Relaxed structures: TiAl(101) on Ca-ended CaZrO3(010) (orthorhombic perovskite structure)

The metal film is strained to fit the substrate, and the learned potential PET-MAD placed it. DFT then relaxed the substrate's upper half and the film's two nearest planes, with the rest of the film rigid.

The substrate's slab alone (24 Ca, 72 O and 24 Zr atoms), relaxed in r2SCAN+rVV10:
120
Lattice="5.5648 0 0 0 17.2659 0 0 0 34.91" pbc="T T F"
O 1.71 1.121 5.5
O 1.073 3.999 5.5
O 1.71 6.877 5.5
O 1.073 9.755 5.5
O 1.71 12.632 5.5
O 1.073 15.51 5.5
Zr 0.129 0.012 5.963
Zr 2.654 2.889 5.963
Zr 0.129 5.768 5.963
Zr 2.654 8.645 5.963
Zr 0.129 11.523 5.963
Zr 2.654 14.4 5.963
O 4.364 1.574 6.319
O 3.983 4.452 6.319
O 4.364 7.33 6.319
O 3.983 10.207 6.319
O 4.364 13.085 6.319
O 3.983 15.963 6.319
Ca 2.939 0.254 7.749
Ca 5.408 3.131 7.749
Ca 2.939 6.009 7.749
Ca 5.408 8.887 7.749
Ca 2.939 11.764 7.749
Ca 5.408 14.642 7.749
O 2.148 2.656 7.872
O 0.634 5.534 7.872
O 2.148 8.412 7.872
O 0.634 11.289 7.872
O 2.148 14.167 7.872
O 0.634 17.045 7.872
O 4.448 1.706 9.384
O 3.899 4.584 9.385
O 4.448 7.461 9.384
O 3.899 10.339 9.385
O 4.448 13.217 9.384
O 3.899 16.094 9.385
Zr 2.785 2.863 9.888
Zr 5.562 5.741 9.888
Zr 2.785 8.618 9.888
Zr 5.562 11.496 9.888
Zr 2.785 14.374 9.888
Zr 5.562 17.251 9.888
O 1.654 1.181 10.366
O 1.128 4.059 10.365
O 1.654 6.937 10.366
O 1.128 9.814 10.365
O 1.654 12.692 10.366
O 1.128 15.57 10.365
O 4.96 0.242 11.867
Ca 0.076 2.578 11.867
O 3.387 3.12 11.867
Ca 2.706 5.455 11.867
O 4.96 5.998 11.867
Ca 0.076 8.333 11.867
O 3.387 8.875 11.867
Ca 2.706 11.21 11.867
O 4.96 11.753 11.867
Ca 0.076 14.088 11.867
O 3.387 14.631 11.867
Ca 2.706 16.966 11.867
O 1.687 1.149 13.403
O 1.095 4.026 13.403
O 1.687 6.904 13.403
O 1.095 9.781 13.403
O 1.687 12.659 13.403
O 1.095 15.537 13.403
Zr 0.003 0.002 13.873
Zr 2.779 2.88 13.874
Zr 0.003 5.757 13.873
Zr 2.779 8.635 13.874
Zr 0.003 11.513 13.873
Zr 2.779 14.39 13.874
O 4.468 1.727 14.332
O 3.879 4.605 14.332
O 4.468 7.482 14.332
O 3.879 10.36 14.332
O 4.468 13.238 14.332
O 3.879 16.116 14.332
Ca 2.85 0.304 15.855
O 2.183 2.634 15.861
Ca 5.496 3.182 15.856
O 0.599 5.512 15.861
Ca 2.85 6.059 15.855
O 2.183 8.389 15.861
Ca 5.496 8.937 15.856
O 0.599 11.267 15.861
Ca 2.85 11.815 15.855
O 2.183 14.145 15.861
Ca 5.496 14.692 15.856
O 0.599 17.023 15.861
O 4.525 1.801 17.47
O 3.821 4.679 17.47
O 4.525 7.557 17.47
O 3.821 10.434 17.47
O 4.525 13.312 17.47
O 3.821 16.19 17.47
Zr 2.763 2.861 17.902
Zr 0.019 5.738 17.902
Zr 2.763 8.616 17.902
Zr 0.019 11.494 17.902
Zr 2.763 14.371 17.902
Zr 0.019 17.249 17.902
O 1.742 1.105 18.322
O 1.04 3.982 18.322
O 1.742 6.86 18.322
O 1.04 9.738 18.322
O 1.742 12.615 18.322
O 1.04 15.493 18.322
Ca 5.43 2.521 19.669
Ca 2.917 5.399 19.669
Ca 5.43 8.276 19.669
Ca 2.917 11.154 19.669
Ca 5.43 14.031 19.669
Ca 2.917 16.909 19.669
O 5.023 0.296 19.832
O 3.323 3.173 19.832
O 5.023 6.051 19.832
O 3.323 8.928 19.832
O 5.023 11.806 19.832
O 3.323 14.684 19.832

The strained film alone (28 Al and 28 Ti atoms), relaxed in r2SCAN+rVV10:
56
Lattice="5.5648 0 0 0 17.2659 0 0 0 34.91" pbc="T T F"
Al 2.324 0.482 22.07
Al 0.734 2.949 22.07
Al 4.709 5.415 22.07
Al 3.119 7.882 22.07
Al 1.529 10.348 22.07
Al 5.504 12.815 22.07
Al 3.914 15.282 22.07
Ti 5.092 0.48 22.203
Ti 3.502 2.946 22.203
Ti 1.912 5.413 22.203
Ti 0.322 7.88 22.203
Ti 4.297 10.346 22.203
Ti 2.707 12.813 22.203
Ti 1.117 15.279 22.203
Ti 0.867 1.289 24.438
Al 3.647 1.29 24.421
Al 2.058 3.756 24.421
Ti 4.842 3.755 24.438
Al 0.468 6.223 24.421
Ti 3.252 6.222 24.438
Ti 1.662 8.689 24.438
Al 4.442 8.689 24.421
Ti 0.072 11.155 24.438
Al 2.853 11.156 24.421
Al 1.263 13.622 24.421
Ti 4.047 13.622 24.438
Ti 2.457 16.088 24.438
Al 5.237 16.089 24.421
Ti 2.236 2.12 26.727
Al 5.019 2.12 26.727
Ti 0.646 4.586 26.727
Al 3.429 4.586 26.727
Al 1.839 7.053 26.727
Ti 4.621 7.053 26.727
Al 0.249 9.519 26.727
Ti 3.031 9.519 26.727
Ti 1.441 11.986 26.727
Al 4.224 11.986 26.727
Al 2.634 14.452 26.727
Ti 5.416 14.453 26.727
Al 1.044 16.919 26.727
Ti 3.826 16.919 26.727
Al 2.33 0.451 29.035
Ti 5.112 0.451 29.035
Al 0.74 2.918 29.035
Ti 3.523 2.918 29.035
Ti 1.933 5.385 29.035
Al 4.715 5.384 29.035
Ti 0.343 7.851 29.035
Al 3.125 7.851 29.035
Al 1.535 10.318 29.035
Ti 4.317 10.318 29.035
Ti 2.728 12.784 29.035
Al 5.51 12.784 29.035
Ti 1.138 15.251 29.035
Al 3.92 15.251 29.035
